Relaxed structures: Ni(111) on La2SiO5(100) (X1 oxyorthosilicate structure)

The metal film is strained to fit the substrate, and the learned potential PET-MAD placed it. DFT then relaxed the substrate's upper half and the film's two nearest planes, with the rest of the film rigid.

The substrate's slab alone (16 La, 40 O and 8 Si atoms), relaxed in r2SCAN+rVV10:
64
Lattice="-7.4629 7.0313 0 -7.4629 -7.0313 0 0 0 26.0558" pbc="T T F"
O -7.01 -4.949 5.517
O -9.521 -3.655 5.5
O -11.643 -1.433 5.518
O -4.18 -1.433 5.518
O -9.131 -0.139 5.501
O -1.668 -0.139 5.501
O -7.01 2.082 5.517
O -9.521 3.376 5.5
La -4.406 -3.76 5.561
La -14.246 -0.244 5.561
La -6.784 -0.244 5.561
La -4.406 3.272 5.561
Si -8.054 -3.838 6.141
Si -10.599 -0.322 6.142
Si -3.137 -0.322 6.142
Si -8.054 3.193 6.141
O -7.038 -2.515 6.192
O -11.616 1.001 6.192
O -4.153 1.001 6.192
O -7.038 4.517 6.192
O -8.333 -4.089 7.774
O -4.633 -3.725 7.823
O -10.321 -0.572 7.774
O -2.858 -0.572 7.774
O -14.023 -0.21 7.823
O -6.56 -0.21 7.823
O -8.333 2.943 7.774
O -4.633 3.306 7.823
La -6.54 -2.526 8.697
La -12.117 0.99 8.697
La -4.654 0.99 8.697
La -6.54 4.506 8.697
La -10.256 -2.745 8.993
La -8.4 0.771 8.993
La -0.937 0.771 8.993
La -10.256 4.287 8.993
O -8.354 -1.576 9.84
O -10.302 1.939 9.839
O -2.839 1.939 9.839
O -8.354 5.455 9.84
O -6.592 -4.746 9.889
O -12.065 -1.23 9.888
O -4.602 -1.23 9.888
O -6.592 2.285 9.889
O -7.892 -6.292 11.488
Si -6.869 -4.974 11.528
O -10.765 -2.777 11.488
O -3.302 -2.777 11.488
Si -11.788 -1.459 11.527
Si -4.325 -1.459 11.527
O -7.892 0.739 11.488
Si -6.869 2.057 11.528
O -7.908 -3.852 12.134
La -8.128 -1.538 12.107
O -10.749 -0.337 12.134
O -3.286 -0.337 12.134
La -10.529 1.978 12.107
La -3.066 1.978 12.107
O -7.908 3.179 12.134
La -8.128 5.493 12.107
O -5.787 -1.633 12.178
O -12.87 1.883 12.179
O -5.407 1.883 12.179
O -5.787 5.399 12.178

The strained film alone (80 Ni atoms), relaxed in r2SCAN+rVV10:
80
Lattice="-7.4629 7.0313 0 -7.4629 -7.0313 0 0 0 26.0558" pbc="T T F"
Ni -7.842 -5.571 14.418
Ni -5.976 -3.814 14.418
Ni -8.215 -3.11 14.418
Ni -10.454 -2.407 14.418
Ni -4.111 -2.056 14.418
Ni -12.693 -1.704 14.418
Ni -6.35 -1.353 14.418
Ni -8.588 -0.649 14.418
Ni -2.245 -0.298 14.418
Ni -10.827 0.054 14.418
Ni -4.484 0.405 14.418
Ni -13.066 0.757 14.418
Ni -6.723 1.108 14.418
Ni -8.962 1.812 14.418
Ni -2.618 2.163 14.418
Ni -11.2 2.515 14.418
Ni -4.857 2.866 14.418
Ni -7.096 3.569 14.418
Ni -9.335 4.273 14.418
Ni -7.469 6.03 14.418
Ni -6.478 -5.15 16.392
Ni -8.717 -4.447 16.392
Ni -4.613 -3.392 16.392
Ni -6.852 -2.689 16.392
Ni -9.09 -1.986 16.392
Ni -2.747 -1.634 16.392
Ni -11.329 -1.283 16.392
Ni -4.986 -0.931 16.392
Ni -13.568 -0.58 16.392
Ni -7.225 -0.228 16.392
Ni -0.881 0.123 16.392
Ni -9.463 0.475 16.392
Ni -3.12 0.826 16.392
Ni -11.702 1.178 16.392
Ni -5.359 1.53 16.392
Ni -7.598 2.233 16.392
Ni -9.837 2.936 16.392
Ni -3.493 3.287 16.392
Ni -5.732 3.991 16.392
Ni -7.971 4.694 16.392
Ni -6.986 -6.489 18.372
Ni -5.121 -4.731 18.372
Ni -7.359 -4.028 18.372
Ni -9.598 -3.325 18.372
Ni -3.255 -2.973 18.372
Ni -11.837 -2.622 18.372
Ni -5.494 -2.27 18.372
Ni -7.733 -1.567 18.372
Ni -1.389 -1.215 18.372
Ni -9.971 -0.864 18.372
Ni -3.628 -0.512 18.372
Ni -12.21 -0.161 18.372
Ni -5.867 0.191 18.372
Ni -8.106 0.894 18.372
Ni -1.762 1.245 18.372
Ni -10.345 1.597 18.372
Ni -4.001 1.949 18.372
Ni -6.24 2.652 18.372
Ni -8.479 3.355 18.372
Ni -6.613 5.113 18.372
Ni -7.857 -5.434 20.373
Ni -5.991 -3.676 20.373
Ni -8.23 -2.973 20.373
Ni -10.469 -2.27 20.373
Ni -4.126 -1.919 20.373
Ni -12.708 -1.567 20.373
Ni -6.364 -1.216 20.373
Ni -8.603 -0.512 20.373
Ni -2.26 -0.161 20.373
Ni -10.842 0.191 20.373
Ni -4.499 0.542 20.373
Ni -13.081 0.894 20.373
Ni -6.738 1.245 20.373
Ni -8.976 1.949 20.373
Ni -2.633 2.3 20.373
Ni -11.215 2.652 20.373
Ni -4.872 3.003 20.373
Ni -7.111 3.706 20.373
Ni -9.35 4.41 20.373
Ni -7.484 6.167 20.373
